Relaxed structures from a DFT study of these cases:
- a 2-atom Mo cluster on α-cristobalite SiO2(101) with 4.9 NH2 per nm²
- a single Mo adatom on α-cristobalite SiO2(101) with 4.9 NH2 per nm²
- a 3-atom Mo cluster on α-cristobalite SiO2(101) with 4.9 NH2 per nm²
- a 4-atom Mo cluster on α-cristobalite SiO2(101) with 4.9 NH2 per nm²
- a 5-atom Mo cluster on α-cristobalite SiO2(101) with 4.9 NH2 per nm²
- a 6-atom Mo cluster on α-cristobalite SiO2(101) with 4.9 NH2 per nm²

They can include metastable forms and reference structures, such as a clean host or a free molecule. Learned potentials proposed many of the starting structures, and made any amorphous part.

A slab (H24Mo4N8O56Si32), relaxed in rev-vdW-DF2 with the first 40 atoms held:
124
Lattice="12.8567 0 0 -2.0524 12.6918 0 0 0 27.6" pbc="T T F"
H 7.08 2.814 2
H 3.353 5.987 2
H -0.375 9.16 2
H 8.755 12.333 2
H 1.73 0.184 2.474
H 10.859 3.357 2.474
H 7.132 6.53 2.474
H 3.405 9.703 2.474
O 5.86 1.102 3.332
O 2.133 4.275 3.332
O 11.262 7.448 3.332
O 7.535 10.621 3.332
Si 6.589 2.542 3.355
Si 2.862 5.715 3.355
Si -0.866 8.888 3.355
Si 8.264 12.061 3.355
Si 2.254 0.294 3.843
O 9.267 0.518 3.774
Si 11.383 3.467 3.843
O 5.539 3.691 3.774
Si 7.656 6.64 3.843
O 1.812 6.864 3.774
Si 3.929 9.813 3.843
O 10.941 10.037 3.774
O 0 2.816 3.898
O 9.129 5.989 3.898
O 5.402 9.162 3.898
O 1.675 12.335 3.898
Si 5.232 0.017 4.345
O 2.383 1.84 4.29
Si 1.505 3.19 4.345
O 11.512 5.013 4.29
Si 10.634 6.363 4.345
O 7.785 8.186 4.29
Si 6.907 9.536 4.345
O 4.058 11.359 4.29
O 7.806 2.578 4.414
O 4.078 5.75 4.414
O 0.351 8.923 4.414
O 9.48 12.096 4.414
Si 9.101 1.717 4.862
O 10.418 2.668 4.895
Si 5.384 4.891 4.867
O 6.689 5.853 4.89
Si 1.652 8.062 4.87
O 2.961 9.023 4.89
Si 10.777 11.23 4.866
O -0.771 12.196 4.894
O 5.268 0.651 5.846
O 10.684 7.037 5.816
O 6.974 10.193 5.827
O 1.463 3.789 5.867
O 8.838 1.139 6.356
O 5.224 4.304 6.374
O 1.475 7.474 6.378
O 10.568 10.602 6.351
Si 10.155 6.755 7.318
O 5.665 8.481 7.33
Si 6.418 9.919 7.322
Si 4.734 0.374 7.352
Si 1.025 3.574 7.42
O 9.502 5.268 7.352
O 1.89 11.649 7.372
O 0.314 2.125 7.6
O 11.018 0.563 7.718
O 9.045 7.869 7.718
O 5.357 11.084 7.707
Si 9.539 1.241 7.818
O 3.694 1.548 7.787
Si 5.903 4.481 7.849
Si -1.637 10.714 7.838
O 7.384 3.823 7.913
O -0.035 4.719 7.889
O 3.602 6.95 7.927
Si 2.137 7.64 7.861
O -0.151 10.066 7.876
O 9.738 2.776 8.326
O 2.354 3.719 8.347
O 6.019 6.034 8.308
O 11.415 6.898 8.337
O 2.295 9.2 8.304
O -1.487 12.278 8.28
O 5.957 0.424 8.423
Si 12.467 0.898 8.387
Si 8.905 4.18 8.409
Si 5.112 7.386 8.399
O 7.636 9.964 8.398
Si 1.335 10.514 8.401
Si 3.596 2.793 8.828
O 8.614 0.448 8.899
O 4.948 3.687 8.901
Si -0.194 6.001 8.878
O 1.155 6.899 8.932
Si 8.899 9.036 8.86
O 10.258 9.945 8.902
Si 5.204 12.228 8.864
N 9.127 4.81 9.983
N 5.275 8.032 9.977
N 1.406 11.089 10.021
N 12.307 1.21 10.088
H 5.04 9.019 10.126
H 8.827 5.768 10.188
H 0.695 11.758 10.332
H 11.659 1.959 10.371
N 3.336 2.141 10.434
N 8.64 8.335 10.398
N 4.943 11.538 10.407
N -0.584 5.565 10.535
H 12.081 0.376 10.641
H 3.756 1.213 10.581
H 11.32 5.151 10.558
H 7.655 8.19 10.639
H 1.497 10.37 10.74
H 8.994 4.206 10.795
H 4.946 7.47 10.761
H 3.982 11.547 10.751
H -0.656 6.424 11.105
H 3.677 2.755 11.189
H 9.161 8.696 11.193
H 5.604 11.734 11.155
Mo 1.234 2.142 11.273
Mo 0.481 4.136 11.92
Mo 1.058 1.67 13.478
Mo 12.178 2.992 13.477

A slab (H24Mo5N8O56Si32), relaxed in r2SCAN+rVV10 with the first 40 atoms held:
125
Lattice="12.8567 0 0 -2.0524 12.6918 0 0 0 27.6" pbc="T T F"
H 7.08 2.814 2
H 3.353 5.987 2
H -0.375 9.16 2
H 8.755 12.333 2
H 1.73 0.184 2.474
H 10.859 3.357 2.474
H 7.132 6.53 2.474
H 3.405 9.703 2.474
O 5.86 1.102 3.332
O 2.133 4.275 3.332
O 11.262 7.448 3.332
O 7.535 10.621 3.332
Si 6.589 2.542 3.355
Si 2.862 5.715 3.355
Si -0.866 8.888 3.355
Si 8.264 12.061 3.355
Si 2.254 0.294 3.843
O 9.267 0.518 3.774
Si 11.383 3.467 3.843
O 5.539 3.691 3.774
Si 7.656 6.64 3.843
O 1.812 6.864 3.774
Si 3.929 9.813 3.843
O 10.941 10.037 3.774
O 0 2.816 3.898
O 9.129 5.989 3.898
O 5.402 9.162 3.898
O 1.675 12.335 3.898
Si 5.232 0.017 4.345
O 2.383 1.84 4.29
Si 1.505 3.19 4.345
O 11.512 5.013 4.29
Si 10.634 6.363 4.345
O 7.785 8.186 4.29
Si 6.907 9.536 4.345
O 4.058 11.359 4.29
O 7.806 2.578 4.414
O 4.078 5.75 4.414
O 0.351 8.923 4.414
O 9.48 12.096 4.414
Si 9.103 1.718 4.85
Si 5.379 4.892 4.845
Si 1.648 8.068 4.842
Si 10.776 11.24 4.847
O 10.407 2.673 4.865
O 6.68 5.848 4.862
O 2.953 9.019 4.865
O -0.773 12.19 4.865
O 5.256 0.625 5.839
O 1.533 3.808 5.837
O 10.675 6.961 5.848
O 6.955 10.177 5.829
O 8.893 1.144 6.343
O 5.203 4.288 6.33
O 1.424 7.497 6.331
O 10.549 10.671 6.337
O 5.504 8.527 7.234
Si 4.662 0.371 7.312
O 0.112 2.148 7.303
Si 0.897 3.559 7.296
O 9.25 5.319 7.329
Si 10.053 6.727 7.317
Si 6.327 9.921 7.291
O 1.789 11.672 7.34
O 3.642 1.577 7.672
O -0.095 4.768 7.669
O 9.036 7.93 7.655
O 5.325 11.127 7.671
Si 9.465 1.293 7.848
Si 5.745 4.539 7.835
Si 1.97 7.661 7.838
Si -1.746 10.831 7.843
O -0.28 10.157 7.937
O 10.931 0.631 7.961
O 7.196 3.865 8.045
O 3.437 7.002 7.958
O 5.871 6.121 8.124
O 9.589 2.852 8.279
Si 4.95 7.437 8.296
O 2.123 9.211 8.287
O -1.591 12.381 8.291
O 5.843 0.395 8.408
Si 12.444 1.054 8.381
O 2.071 3.549 8.412
Si 8.736 4.216 8.392
O 7.476 9.838 8.429
Si 1.229 10.558 8.376
O 11.2 6.695 8.461
Si 3.419 2.749 8.753
O 4.677 3.776 8.793
Si -0.301 5.886 8.831
O 0.95 6.913 8.825
Si 8.844 9.044 8.828
O 10.091 10.082 8.845
Si 5.122 12.253 8.832
O 8.467 0.534 8.862
N -0.208 1.713 9.936
N 4.992 8.181 9.886
N 8.933 4.815 10.019
H 5.613 8.99 9.97
N 1.385 11.158 9.971
H 12.392 2.684 10.091
H 9.222 5.793 10.081
H 4.062 8.514 10.142
H 0.811 11.96 10.2
N 8.788 8.309 10.348
N 3.341 2.187 10.389
N -0.452 5.132 10.355
N 4.926 11.547 10.362
H 3.916 1.387 10.639
H 9.594 4.262 10.56
H 12.385 1.158 10.737
H 8.016 7.717 10.664
H 1.299 10.477 10.714
H 3.973 11.41 10.673
H 2.406 2.082 10.771
H 0.443 4.947 10.81
H 11.81 5.599 11.028
H 9.229 8.756 11.137
H 5.495 11.89 11.122
Mo 4.478 4.019 11.343
Mo 6.918 4.954 11.308
Mo 5.364 6.661 11.524
Mo 3.628 5.707 12.623
Mo 5.781 4.364 13.213

A slab (H24Mo5N8O56Si32), relaxed in r2SCAN+rVV10 with the first 40 atoms held:
125
Lattice="12.8567 0 0 -2.0524 12.6918 0 0 0 27.6" pbc="T T F"
H 7.08 2.814 2
H 3.353 5.987 2
H -0.375 9.16 2
H 8.755 12.333 2
H 1.73 0.184 2.474
H 10.859 3.357 2.474
H 7.132 6.53 2.474
H 3.405 9.703 2.474
O 5.86 1.102 3.332
O 2.133 4.275 3.332
O 11.262 7.448 3.332
O 7.535 10.621 3.332
Si 6.589 2.542 3.355
Si 2.862 5.715 3.355
Si -0.866 8.888 3.355
Si 8.264 12.061 3.355
Si 2.254 0.294 3.843
O 9.267 0.518 3.774
Si 11.383 3.467 3.843
O 5.539 3.691 3.774
Si 7.656 6.64 3.843
O 1.812 6.864 3.774
Si 3.929 9.813 3.843
O 10.941 10.037 3.774
O 0 2.816 3.898
O 9.129 5.989 3.898
O 5.402 9.162 3.898
O 1.675 12.335 3.898
Si 5.232 0.017 4.345
O 2.383 1.84 4.29
Si 1.505 3.19 4.345
O 11.512 5.013 4.29
Si 10.634 6.363 4.345
O 7.785 8.186 4.29
Si 6.907 9.536 4.345
O 4.058 11.359 4.29
O 7.806 2.578 4.414
O 4.078 5.75 4.414
O 0.351 8.923 4.414
O 9.48 12.096 4.414
Si 1.65 8.07 4.834
Si 10.78 11.239 4.845
Si 9.102 1.719 4.853
O 10.408 2.671 4.865
Si 5.378 4.89 4.859
O 6.681 5.847 4.864
O 2.955 9.019 4.867
O -0.774 12.194 4.866
O 5.293 0.681 5.812
O 1.513 3.786 5.848
O 10.649 6.984 5.842
O 6.931 10.16 5.831
O 8.888 1.143 6.346
O 1.414 7.485 6.313
O 10.601 10.637 6.333
O 5.203 4.323 6.363
O 1.898 11.662 7.229
Si 4.698 0.411 7.282
Si 0.937 3.53 7.333
O 9.363 5.227 7.315
Si 10.088 6.669 7.319
O 5.681 8.412 7.341
Si 6.362 9.872 7.311
O 0.131 2.13 7.377
O 3.65 1.574 7.657
O -0.075 4.725 7.728
O 5.293 11.014 7.7
O 3.531 6.996 7.815
Si 2.063 7.645 7.779
O 9.032 7.812 7.769
Si -1.665 10.803 7.829
O 10.931 0.609 7.942
Si 9.458 1.265 7.856
Si 5.759 4.459 7.881
O -0.176 10.191 7.942
O 7.227 3.798 8.02
O 2.218 9.206 8.194
O 9.594 2.807 8.335
O 5.886 6.004 8.342
Si 1.356 10.569 8.287
O -1.562 12.351 8.261
O 5.892 0.418 8.369
Si 12.441 0.994 8.396
O 2.14 3.549 8.409
Si 8.748 4.195 8.406
O 11.281 6.688 8.413
Si 5.002 7.362 8.382
O 7.596 9.957 8.361
O 8.458 0.469 8.846
Si 3.456 2.695 8.824
Si -0.21 5.926 8.815
O 1.099 6.849 8.79
Si 8.866 9.06 8.782
O 10.199 9.979 8.807
Si 5.106 12.188 8.805
O 4.759 3.657 8.867
N 8.832 4.95 9.93
N 1.541 11.155 9.916
N -0.238 1.497 10.02
N 4.935 8.016 9.959
H 1.158 12.088 10.085
H 9.592 5.57 10.189
H 2.535 11.19 10.183
N 3.213 1.966 10.336
N 4.753 11.424 10.28
H 11.968 2.185 10.374
N -0.324 5.251 10.431
H 4.012 8.207 10.351
N 8.71 8.477 10.405
H 5.014 10.448 10.377
H 8.43 7.505 10.494
H 11.719 4.644 10.553
H 12.691 0.739 10.69
H 2.259 1.869 10.658
H 0.508 4.713 10.679
H 5.479 7.543 10.668
H 8.449 4.508 10.751
H 8.148 9.041 11.037
H 3.847 2.129 11.101
H 4.818 11.904 11.164
Mo 10.919 8.727 11.3
Mo 0.534 9.589 11.284
Mo -0.491 7.029 11.843
Mo 1.274 8.062 12.823
Mo -0.818 9.579 13.127

A slab (H24Mo5N8O56Si32), relaxed in r2SCAN+rVV10 with the first 40 atoms held:
125
Lattice="12.8567 0 0 -2.0524 12.6918 0 0 0 27.6" pbc="T T F"
H 7.08 2.814 2
H 3.353 5.987 2
H -0.375 9.16 2
H 8.755 12.333 2
H 1.73 0.184 2.474
H 10.859 3.357 2.474
H 7.132 6.53 2.474
H 3.405 9.703 2.474
O 5.86 1.102 3.332
O 2.133 4.275 3.332
O 11.262 7.448 3.332
O 7.535 10.621 3.332
Si 6.589 2.542 3.355
Si 2.862 5.715 3.355
Si -0.866 8.888 3.355
Si 8.264 12.061 3.355
Si 2.254 0.294 3.843
O 9.267 0.518 3.774
Si 11.383 3.467 3.843
O 5.539 3.691 3.774
Si 7.656 6.64 3.843
O 1.812 6.864 3.774
Si 3.929 9.813 3.843
O 10.941 10.037 3.774
O 0 2.816 3.898
O 9.129 5.989 3.898
O 5.402 9.162 3.898
O 1.675 12.335 3.898
Si 5.232 0.017 4.345
O 2.383 1.84 4.29
Si 1.505 3.19 4.345
O 11.512 5.013 4.29
Si 10.634 6.363 4.345
O 7.785 8.186 4.29
Si 6.907 9.536 4.345
O 4.058 11.359 4.29
O 7.806 2.578 4.414
O 4.078 5.75 4.414
O 0.351 8.923 4.414
O 9.48 12.096 4.414
Si 5.377 4.894 4.837
Si 10.78 11.239 4.846
Si 9.103 1.719 4.851
O 10.408 2.674 4.866
O 6.681 5.847 4.866
Si 1.652 8.063 4.85
O 2.953 9.022 4.863
O -0.776 12.196 4.865
O 5.21 0.647 5.844
O 1.518 3.83 5.822
O 10.666 6.998 5.831
O 6.97 10.159 5.83
O 8.901 1.15 6.349
O 5.171 4.289 6.314
O 1.489 7.453 6.337
O 10.589 10.652 6.336
O 0.259 2.099 7.348
Si 0.997 3.534 7.312
O 9.422 5.246 7.32
Si 10.112 6.704 7.314
O 5.637 8.448 7.299
Si 6.379 9.885 7.303
Si 4.705 0.368 7.358
O 1.865 11.651 7.366
O -0.062 4.678 7.747
O 5.334 11.053 7.663
Si 9.526 1.25 7.837
O 7.323 3.768 7.786
Si 5.857 4.434 7.768
Si 2.096 7.625 7.831
O 9.05 7.835 7.75
Si -1.656 10.772 7.828
O 11.01 0.616 7.859
O 3.683 1.511 7.886
O 3.57 6.975 7.935
O -0.187 10.118 7.908
O 6.006 5.99 8.187
O 2.227 9.178 8.229
O 9.661 2.788 8.345
O 2.249 3.622 8.318
Si 8.796 4.159 8.346
Si 5.096 7.318 8.329
O -1.523 12.318 8.301
O 5.96 0.391 8.372
Si 12.511 0.985 8.358
O 11.324 6.774 8.384
O 7.578 9.918 8.393
Si 1.323 10.511 8.383
Si 3.541 2.817 8.841
O 4.914 3.655 8.81
Si -0.24 5.898 8.787
O 1.063 6.858 8.819
Si 8.875 9.047 8.814
O 10.193 9.988 8.82
Si 5.188 12.193 8.816
O 8.572 0.431 8.853
N 8.85 4.823 9.919
N -0.234 1.581 9.958
N 5.348 7.869 9.966
N 1.507 11.024 9.992
H 8.347 5.694 10.05
H 5.095 8.851 10.115
H 11.999 2.34 10.202
H 6.345 7.781 10.21
N 4.985 11.467 10.335
H 0.961 11.802 10.335
N -0.489 5.346 10.411
N 8.548 8.374 10.356
N 3.256 2.573 10.53
H -0.11 4.426 10.642
H 4.045 11.203 10.611
H 12.6 0.895 10.7
H 8.62 4.206 10.686
H 1.554 10.287 10.694
H 2.331 2.215 10.755
H 11.415 5.416 10.756
H 9.297 7.831 10.769
H 3.959 2.05 11.043
H 8.218 9.025 11.059
H 5.516 11.788 11.128
Mo 1.358 6.216 11.532
Mo 3.109 4.801 11.612
Mo 4.072 6.927 11.592
Mo 2.589 8.185 12.777
Mo 2.267 6.181 13.682

A slab (H24Mo5N8O56Si32), relaxed in r2SCAN+rVV10 with the first 40 atoms held:
125
Lattice="12.8567 0 0 -2.0524 12.6918 0 0 0 27.6" pbc="T T F"
H 7.08 2.814 2
H 3.353 5.987 2
H -0.375 9.16 2
H 8.755 12.333 2
H 1.73 0.184 2.474
H 10.859 3.357 2.474
H 7.132 6.53 2.474
H 3.405 9.703 2.474
O 5.86 1.102 3.332
O 2.133 4.275 3.332
O 11.262 7.448 3.332
O 7.535 10.621 3.332
Si 6.589 2.542 3.355
Si 2.862 5.715 3.355
Si -0.866 8.888 3.355
Si 8.264 12.061 3.355
Si 2.254 0.294 3.843
O 9.267 0.518 3.774
Si 11.383 3.467 3.843
O 5.539 3.691 3.774
Si 7.656 6.64 3.843
O 1.812 6.864 3.774
Si 3.929 9.813 3.843
O 10.941 10.037 3.774
O 0 2.816 3.898
O 9.129 5.989 3.898
O 5.402 9.162 3.898
O 1.675 12.335 3.898
Si 5.232 0.017 4.345
O 2.383 1.84 4.29
Si 1.505 3.19 4.345
O 11.512 5.013 4.29
Si 10.634 6.363 4.345
O 7.785 8.186 4.29
Si 6.907 9.536 4.345
O 4.058 11.359 4.29
O 7.806 2.578 4.414
O 4.078 5.75 4.414
O 0.351 8.923 4.414
O 9.48 12.096 4.414
Si 5.374 4.893 4.846
Si 1.649 8.065 4.846
Si 10.777 11.238 4.845
Si 9.106 1.718 4.858
O 10.408 2.677 4.865
O 6.682 5.84 4.867
O 2.952 9.02 4.865
O -0.776 12.194 4.865
O 5.268 0.637 5.834
O 1.515 3.842 5.821
O 10.655 6.995 5.832
O 6.971 10.195 5.815
O 5.146 4.316 6.34
O 1.456 7.47 6.337
O 10.568 10.642 6.327
O 8.946 1.154 6.365
Si 4.707 0.42 7.329
Si 1.003 3.589 7.322
Si 10.13 6.74 7.332
O 5.669 8.474 7.265
Si 6.385 9.921 7.289
O 0.25 2.165 7.396
O 9.422 5.292 7.394
O 1.8 11.743 7.381
O 3.751 1.663 7.704
O 5.327 11.078 7.664
O 7.285 3.824 7.806
Si 5.823 4.492 7.795
O -0.024 4.757 7.765
Si 2.102 7.695 7.802
O 9.073 7.882 7.758
Si -1.677 10.802 7.814
Si 9.522 1.285 7.876
O 3.579 7.063 7.865
O -0.207 10.144 7.893
O 11.011 0.668 7.994
O 5.977 6.048 8.21
O 2.224 9.256 8.182
O -1.528 12.355 8.238
O 2.248 3.665 8.338
Si 5.088 7.399 8.344
O 5.925 0.41 8.388
Si 12.537 1.035 8.405
O 9.621 2.829 8.358
Si 8.758 4.198 8.39
O 11.379 6.85 8.359
O 7.59 9.975 8.372
Si 1.289 10.567 8.371
Si 3.513 2.806 8.831
Si -0.21 5.962 8.823
Si 8.874 9.094 8.816
O 10.182 10.049 8.838
Si 5.164 12.217 8.817
O 8.541 0.461 8.863
O 4.872 3.723 8.891
O 1.099 6.943 8.862
N 5.351 8.111 9.925
N -0.063 1.592 9.993
N 8.782 4.817 9.979
H 5.087 9.101 9.993
N 1.453 11.047 9.999
H 8.204 5.636 10.143
H 0.073 2.568 10.223
H 6.353 8.053 10.159
H 2.178 1.594 10.29
H 11.643 4.474 10.281
N 8.521 8.414 10.345
N 4.934 11.485 10.335
H 0.806 11.741 10.349
N 3.1 2.044 10.35
N -0.557 5.252 10.386
H 3.97 11.331 10.612
H 3.791 1.365 10.671
H 8.58 4.159 10.724
H 9.169 7.714 10.687
H 1.504 10.28 10.669
H 12.449 1.085 10.794
H 11.822 5.933 10.985
Mo 4.831 4.793 11.146
H 8.332 9.059 11.103
H 5.469 11.821 11.122
Mo 2.03 7.157 11.165
Mo 4.229 6.907 11.428
Mo 3.095 3.768 11.845
Mo 1.307 5.264 11.798

A slab (H24Mo5N8O56Si32), relaxed in r2SCAN+rVV10 with the first 40 atoms held:
125
Lattice="12.8567 0 0 -2.0524 12.6918 0 0 0 27.6" pbc="T T F"
H 7.08 2.814 2
H 3.353 5.987 2
H -0.375 9.16 2
H 8.755 12.333 2
H 1.73 0.184 2.474
H 10.859 3.357 2.474
H 7.132 6.53 2.474
H 3.405 9.703 2.474
O 5.86 1.102 3.332
O 2.133 4.275 3.332
O 11.262 7.448 3.332
O 7.535 10.621 3.332
Si 6.589 2.542 3.355
Si 2.862 5.715 3.355
Si -0.866 8.888 3.355
Si 8.264 12.061 3.355
Si 2.254 0.294 3.843
O 9.267 0.518 3.774
Si 11.383 3.467 3.843
O 5.539 3.691 3.774
Si 7.656 6.64 3.843
O 1.812 6.864 3.774
Si 3.929 9.813 3.843
O 10.941 10.037 3.774
O 0 2.816 3.898
O 9.129 5.989 3.898
O 5.402 9.162 3.898
O 1.675 12.335 3.898
Si 5.232 0.017 4.345
O 2.383 1.84 4.29
Si 1.505 3.19 4.345
O 11.512 5.013 4.29
Si 10.634 6.363 4.345
O 7.785 8.186 4.29
Si 6.907 9.536 4.345
O 4.058 11.359 4.29
O 7.806 2.578 4.414
O 4.078 5.75 4.414
O 0.351 8.923 4.414
O 9.48 12.096 4.414
Si 9.104 1.722 4.838
Si 1.651 8.066 4.849
O 10.41 2.673 4.866
Si 5.377 4.889 4.851
O 6.679 5.846 4.866
O 2.952 9.023 4.865
Si 10.779 11.238 4.853
O -0.774 12.194 4.866
O 5.257 0.657 5.823
O 1.527 3.831 5.828
O 10.707 7.013 5.817
O 6.888 10.157 5.845
O 8.89 1.135 6.322
O 5.196 4.276 6.339
O 1.468 7.477 6.34
O 10.587 10.669 6.353
O 9.423 5.252 7.238
Si 4.741 0.35 7.314
O 0.332 2.058 7.333
Si 0.996 3.525 7.316
Si 10.125 6.709 7.285
O 1.95 11.608 7.339
O 5.6 8.465 7.38
Si 6.384 9.874 7.359
O 3.681 1.495 7.75
O 9.055 7.847 7.672
O 11.056 0.612 7.754
Si 9.585 1.265 7.773
Si 5.853 4.444 7.811
O -0.077 4.637 7.774
Si 2.075 7.593 7.835
Si -1.65 10.762 7.846
O 7.331 3.809 7.851
O 3.546 6.943 7.922
O -0.161 10.139 7.876
O 5.362 11.018 7.877
O 9.737 2.817 8.219
O 5.964 5.992 8.219
O 5.988 0.435 8.327
Si 12.521 0.982 8.349
Si 8.843 4.16 8.292
O 2.201 9.137 8.314
O 2.24 3.625 8.351
O 11.326 6.754 8.371
Si 5.06 7.323 8.396
O 7.644 9.898 8.368
Si 1.344 10.508 8.365
O -1.533 12.297 8.364
O 8.657 0.457 8.808
Si 3.496 2.718 8.78
O 4.855 3.639 8.832
Si -0.252 5.867 8.816
O 1.071 6.8 8.824
Si 8.917 9 8.815
O 10.255 9.92 8.847
Si 5.228 12.314 8.845
N 12.529 1.648 9.92
N 9.048 4.814 9.899
N 1.493 11.131 9.948
H 8.747 5.79 9.995
N 5.264 7.798 10.014
H 11.926 2.451 10.061
H 10.05 4.797 10.147
H 1.009 11.996 10.151
N 8.697 8.282 10.336
N 3.293 2.258 10.411
N -0.618 5.21 10.355
H 4.709 8.552 10.392
N 4.948 12.034 10.528
H 7.747 8.061 10.615
H 12.386 1.007 10.69
H 0.049 4.547 10.729
H 5.336 7.035 10.688
H 1.36 10.491 10.719
H 4.023 11.673 10.749
H 3.784 1.462 10.829
H 2.417 2.434 10.882
H 5.651 11.506 11.034
H -0.844 5.872 11.087
H 9.243 8.584 11.127
Mo 5.353 3.255 11.15
Mo 6.926 1.603 11.577
Mo 7.918 3.788 11.556
Mo 6.208 4.588 12.954
Mo 6.474 2.493 13.643

A slab (H24Mo5N8O56Si32), relaxed in r2SCAN+rVV10 with the first 40 atoms held:
125
Lattice="12.8567 0 0 -2.0524 12.6918 0 0 0 27.6" pbc="T T F"
H 7.08 2.814 2
H 3.353 5.987 2
H -0.375 9.16 2
H 8.755 12.333 2
H 1.73 0.184 2.474
H 10.859 3.357 2.474
H 7.132 6.53 2.474
H 3.405 9.703 2.474
O 5.86 1.102 3.332
O 2.133 4.275 3.332
O 11.262 7.448 3.332
O 7.535 10.621 3.332
Si 6.589 2.542 3.355
Si 2.862 5.715 3.355
Si -0.866 8.888 3.355
Si 8.264 12.061 3.355
Si 2.254 0.294 3.843
O 9.267 0.518 3.774
Si 11.383 3.467 3.843
O 5.539 3.691 3.774
Si 7.656 6.64 3.843
O 1.812 6.864 3.774
Si 3.929 9.813 3.843
O 10.941 10.037 3.774
O 0 2.816 3.898
O 9.129 5.989 3.898
O 5.402 9.162 3.898
O 1.675 12.335 3.898
Si 5.232 0.017 4.345
O 2.383 1.84 4.29
Si 1.505 3.19 4.345
O 11.512 5.013 4.29
Si 10.634 6.363 4.345
O 7.785 8.186 4.29
Si 6.907 9.536 4.345
O 4.058 11.359 4.29
O 7.806 2.578 4.414
O 4.078 5.75 4.414
O 0.351 8.923 4.414
O 9.48 12.096 4.414
Si 5.379 4.892 4.845
Si 1.649 8.068 4.843
Si 10.776 11.24 4.847
Si 9.103 1.718 4.85
O 10.407 2.673 4.866
O 6.68 5.848 4.863
O 2.953 9.02 4.864
O -0.773 12.19 4.865
O 5.254 0.626 5.839
O 1.533 3.808 5.837
O 10.674 6.959 5.85
O 6.955 10.18 5.828
O 8.892 1.143 6.344
O 5.201 4.284 6.328
O 1.428 7.498 6.332
O 10.548 10.672 6.338
O 5.509 8.519 7.224
Si 4.661 0.368 7.312
O 0.118 2.142 7.299
Si 0.898 3.556 7.295
O 9.254 5.31 7.33
Si 10.055 6.719 7.319
Si 6.327 9.917 7.289
O 1.791 11.666 7.338
O 3.639 1.571 7.676
O -0.098 4.761 7.668
O 9.034 7.919 7.661
O 5.32 11.117 7.676
Si 9.466 1.287 7.849
Si 5.746 4.532 7.831
Si 1.972 7.659 7.842
Si -1.747 10.829 7.844
O -0.281 10.155 7.934
O 10.933 0.628 7.956
O 7.196 3.857 8.039
O 3.442 7.005 7.965
O 5.874 6.115 8.119
O 9.588 2.845 8.285
Si 4.958 7.433 8.291
O 2.121 9.209 8.294
O -1.593 12.377 8.295
O 5.845 0.393 8.404
Si 12.444 1.053 8.38
O 2.072 3.548 8.411
Si 8.734 4.209 8.393
O 7.478 9.835 8.425
Si 1.228 10.557 8.376
O 11.202 6.69 8.462
Si 3.418 2.746 8.754
O 4.678 3.77 8.791
Si -0.299 5.88 8.832
O 0.953 6.905 8.823
Si 8.844 9.038 8.828
O 10.09 10.077 8.844
Si 5.12 12.248 8.833
O 8.47 0.523 8.86
N -0.21 1.718 9.932
N 5.024 8.178 9.88
N 8.923 4.809 10.021
H 5.675 8.964 9.958
N 1.379 11.163 9.969
H 12.404 2.695 10.08
H 9.214 5.786 10.086
H 4.108 8.547 10.138
H 0.805 11.966 10.193
N 8.784 8.305 10.35
N 3.336 2.188 10.392
N -0.445 5.126 10.357
N 4.923 11.552 10.367
H 3.915 1.394 10.647
H 9.578 4.253 10.567
H 12.367 1.173 10.736
H 8.02 7.695 10.652
H 1.289 10.485 10.715
H 3.97 11.408 10.674
H 2.4 2.077 10.768
H 0.451 4.956 10.816
H 11.804 5.581 11.026
H 9.192 8.768 11.147
H 5.486 11.905 11.126
Mo 4.467 4.025 11.347
Mo 6.91 4.944 11.31
Mo 5.375 6.658 11.521
Mo 3.628 5.73 12.62
Mo 5.749 4.362 13.221
